Relaxed surfaces of Se2In2Sb (P-3m1)

Miller indices refer to the conventional cell with roughly a = 4.1 Å, c = 21.7 Å. A slab's termination, or an adsorbate's site, needn't be the most stable one. Unless it was free, the lattice is the bulk crystal's, which may come from another functional.

A (0001) slab (4 In, 2 Sb and 4 Se atoms), relaxed in r2SCAN+rVV10 with the first 5 atoms held:
10
Lattice="4.0384 0 0 -2.0192 3.4973 0 0 0 32.982" pbc="T T F"
Se 2.019 1.166 12.06
In 0 2.332 13.323
In 0 2.332 16.111
Se 2.019 1.166 17.367
Se 0 2.332 20.505
Sb 2.019 1.166 7.159
Sb 0 2.332 8.79
In 2.019 1.166 21.761
In 2.019 1.166 24.548
Se 0 2.332 25.805

A (0001) slab (4 In, 2 Sb and 4 Se atoms), relaxed in r2SCAN+rVV10:
10
Lattice="4.0384 0 0 -2.0192 3.4973 0 0 0 33.1025" pbc="T T F"
Se 0 2.332 7.169
In 2.019 1.166 8.426
In 2.019 1.166 11.214
Se 0 2.332 12.477
Sb 2.019 1.166 15.736
Sb 0 2.332 17.367
Se 2.019 1.166 20.626
In 0 2.332 21.888
In 0 2.332 24.677
Se 2.019 1.166 25.934
